Relaxed structures: F-43m SiC(110) on Pnma LaYO3(001)

4 cells of SiC(110) on 1 of LaYO3(001), with [1-10] along [100]; the film is strained by −1.3% and −2.5% in the plane and +0.9% along its normal. The learned potential PET-MAD placed the film on the substrate, for up to three pairs of terminations. DFT then relaxed up to 6 Å on each side of the interface, with the rest of the substrate held and the rest of the film rigid, and the same atoms of each slab alone.

The strained slab of F-43m SiC(110) alone (48 C and 48 Si atoms), relaxed in r2SCAN+rVV10:
96
Lattice="6.0746 0 0 0 8.4871 0 0 0 30.24" pbc="T T F"
C 2.821 1.48 6.559
C 5.858 1.479 6.559
C 2.821 5.723 6.558
C 5.859 5.723 6.559
Si 1.302 0.619 6.808
Si 4.34 0.62 6.808
Si 1.303 4.863 6.808
Si 4.34 4.863 6.808
Si 2.822 2.532 8.082
Si 5.859 2.531 8.083
C 1.302 3.585 8.127
C 4.341 3.585 8.126
Si 2.822 6.775 8.082
Si 5.859 6.775 8.083
C 1.304 7.828 8.127
C 4.341 7.829 8.127
Si 1.303 0.417 9.703
Si 4.34 0.417 9.703
C 2.822 1.49 9.68
C 5.859 1.49 9.681
Si 1.304 4.661 9.703
Si 4.34 4.66 9.702
C 2.823 5.734 9.68
C 5.86 5.733 9.68
Si 2.822 2.529 11.237
Si 5.859 2.529 11.237
C 1.303 3.6 11.242
C 4.34 3.6 11.241
Si 2.822 6.772 11.237
Si 5.859 6.772 11.236
C 1.303 7.844 11.242
C 4.341 7.843 11.242
Si 1.302 0.411 12.792
Si 4.34 0.411 12.792
C 2.821 1.482 12.793
C 5.858 1.482 12.793
Si 1.302 4.654 12.792
Si 4.34 4.654 12.792
C 2.821 5.726 12.793
C 5.858 5.726 12.793
Si 2.821 2.533 14.344
Si 5.858 2.533 14.344
C 1.303 3.604 14.344
C 4.34 3.604 14.344
Si 2.821 6.776 14.344
Si 5.858 6.776 14.344
C 1.303 7.847 14.344
C 4.34 7.847 14.344
Si 1.302 0.411 15.896
Si 4.34 0.411 15.896
C 2.821 1.482 15.896
C 5.858 1.482 15.896
Si 1.302 4.654 15.896
Si 4.34 4.654 15.896
C 2.821 5.726 15.896
C 5.858 5.726 15.896
Si 2.821 2.533 17.448
Si 5.858 2.533 17.448
C 1.303 3.604 17.448
C 4.34 3.604 17.448
Si 2.821 6.776 17.448
Si 5.858 6.776 17.448
C 1.303 7.847 17.448
C 4.34 7.847 17.448
Si 1.302 0.409 18.999
Si 4.34 0.409 18.999
C 2.821 1.479 18.993
C 5.858 1.479 18.993
Si 1.302 4.653 18.999
Si 4.34 4.653 18.999
C 2.821 5.723 18.993
C 5.858 5.723 18.993
Si 2.82 2.536 20.526
Si 5.857 2.536 20.526
Si 2.82 6.78 20.526
Si 5.857 6.78 20.526
C 1.301 3.608 20.553
C 4.339 3.608 20.553
C 1.301 7.852 20.553
C 4.339 7.852 20.553
Si 1.301 0.409 22.143
Si 4.338 0.409 22.143
C 2.819 1.46 22.1
C 5.856 1.46 22.1
Si 1.301 4.652 22.143
Si 4.338 4.652 22.143
C 2.819 5.704 22.1
C 5.856 5.704 22.1
Si 2.817 2.753 23.409
Si 5.854 2.753 23.409
Si 2.817 6.997 23.409
Si 5.854 6.997 23.409
C 1.3 3.585 23.658
C 4.337 3.585 23.658
C 1.3 7.829 23.658
C 4.337 7.829 23.658
